Relaxed structures: Y6MoSb2

Films of Y6MoSb2 with (10-10) faces were cut to different thicknesses. Each has the bulk's composition, and bare surfaces. Indices refer to the conventional cell of the ordered crystal (P-62m). The in-plane lattice was held at the bulk's, and all atoms relaxed.

Y6MoSb2 (P-62m), relaxed in r2SCAN (VASP):
{"group": "P-62m", "cell": {"a": 8.187, "c": 4.357}, "sites": [["Mo", "1a", 0, 0, 0], ["Sb", "2d", "1/3", "2/3", 0.5], ["Y", "3f", 0, 0.3997, 0], ["Y", "3g", 0, 0.7607, 0.5]]}

Y6MoSb2 (P-62m), relaxed in PBEsol (GPAW):
{"group": "P-62m", "cell": {"a": 8.08, "c": 4.254}, "sites": [["Mo", "1a", 0, 0, 0], ["Sb", "2d", "1/3", "2/3", 0.5], ["Y", "3f", 0, 0.401, 0], ["Y", "3g", 0, 0.7605, 0.5]]}

The (10-10) surface of Y6MoSb2 (P-62m), 7.0 Å film, relaxed in r2SCAN (VASP):
9
Lattice="8.1864 0 0 0 4.3572 0 0 0 18.6111" pbc="T T F"
Y 5.956 0 6.715
Sb 8.151 2.179 7.042
Y 3.024 2.179 7.55
Y 0.733 0 9.306
Mo 4.072 0 9.306
Y 5.958 2.179 9.306
Y 3.024 2.179 11.061
Sb 8.151 2.179 11.57
Y 5.956 0 11.896

The (10-10) surface of Y6MoSb2 (P-62m), 7.0 Å film, relaxed in PBEsol (GPAW):
9
Lattice="8.0796 0 0 0 4.2544 0 0 0 18.6111" pbc="T T F"
Y 5.874 0 6.739
Sb 8.051 2.127 7.074
Y 2.991 2.127 7.565
Y 0.743 0 9.306
Mo 3.989 0 9.306
Y 5.875 2.127 9.306
Y 2.991 2.127 11.046
Sb 8.051 2.127 11.537
Y 5.874 0 11.872

The (10-10) surface of Y6MoSb2 (P-62m), 14.0 Å film, relaxed in r2SCAN (VASP):
18
Lattice="8.1864 0 0 0 4.3572 0 0 0 25.6085" pbc="T T F"
Y 6.023 0 6.699
Sb -0.001 2.179 7.05
Y 3.074 2.179 7.445
Mo 4.07 0 9.211
Y 0.776 0 9.291
Y 5.994 2.179 9.301
Y 3.071 2.179 10.907
Sb 8.146 2.179 11.646
Y 5.686 0 12.1
Y 1.593 0 13.508
Sb 4.053 2.179 13.962
Y 7.164 2.179 14.702
Y 4.869 0 16.318
Y 1.901 2.179 16.308
Mo 8.163 0 16.398
Y 7.167 2.179 18.164
Sb 4.092 2.179 18.559
Y 1.93 0 18.909

The (10-10) surface of Y6MoSb2 (P-62m), 14.0 Å film, relaxed in PBEsol (GPAW):
18
Lattice="8.0796 0 0 0 4.2544 0 0 0 25.6085" pbc="T T F"
Y 5.917 0 6.763
Sb 8.075 2.127 7.12
Y 3.034 2.127 7.497
Mo 4.007 0 9.239
Y 0.772 0 9.331
Y 5.92 2.127 9.351
Y 3.04 2.127 10.931
Sb 8.045 2.127 11.66
Y 5.628 0 12.125
Y 1.588 0 13.483
Sb 4.005 2.127 13.949
Y 7.08 2.127 14.678
Y 4.812 0 16.277
Y 1.88 2.127 16.257
Mo 8.046 0 16.37
Y 7.074 2.127 18.111
Sb 4.035 2.127 18.489
Y 1.877 0 18.845

The (10-10) surface of Y6MoSb2 (P-62m), 21.0 Å film, relaxed in r2SCAN (VASP):
27
Lattice="8.1864 0 0 0 4.3572 0 0 0 32.6058" pbc="T T F"
Y 6.041 0 6.664
Sb 0.015 2.179 7.012
Y 3.093 2.179 7.404
Y 0.802 0 9.248
Mo 4.09 0 9.169
Y 6.015 2.179 9.272
Y 3.088 2.179 10.865
Sb 8.174 2.179 11.595
Y 5.693 0 12.066
Y 1.611 0 13.473
Sb 4.048 2.179 13.936
Y 7.171 2.179 14.607
Y 4.868 0 16.303
Mo 8.144 0 16.303
Y 1.914 2.179 16.303
Y 7.171 2.179 17.998
Sb 4.048 2.179 18.67
Y 1.611 0 19.133
Y 5.693 0 20.54
Sb 8.174 2.179 21.011
Y 3.088 2.179 21.741
Y 6.015 2.179 23.334
Y 0.802 0 23.358
Mo 4.09 0 23.436
Y 3.093 2.179 25.202
Sb 0.015 2.179 25.594
Y 6.041 0 25.942

The (10-10) surface of Y6MoSb2 (P-62m), 21.0 Å film, relaxed in PBEsol (GPAW):
27
Lattice="8.0796 0 0 0 4.2544 0 0 0 32.6058" pbc="T T F"
Y 5.934 0 6.765
Sb 0.011 2.127 7.122
Y 3.053 2.127 7.491
Mo 4.026 0 9.231
Y 0.798 0 9.325
Y 5.94 2.127 9.362
Y 3.056 2.127 10.928
Sb 8.072 2.127 11.649
Y 5.635 0 12.132
Y 1.595 0 13.497
Sb 3.998 2.127 13.964
Y 7.079 2.127 14.624
Y 4.797 0 16.303
Mo 8.034 0 16.303
Y 1.89 2.127 16.303
Y 7.079 2.127 17.982
Sb 3.998 2.127 18.641
Y 1.595 0 19.108
Y 5.635 0 20.474
Sb 8.072 2.127 20.957
Y 3.056 2.127 21.677
Y 5.94 2.127 23.244
Y 0.798 0 23.281
Mo 4.026 0 23.375
Y 3.053 2.127 25.115
Sb 0.011 2.127 25.484
Y 5.934 0 25.841
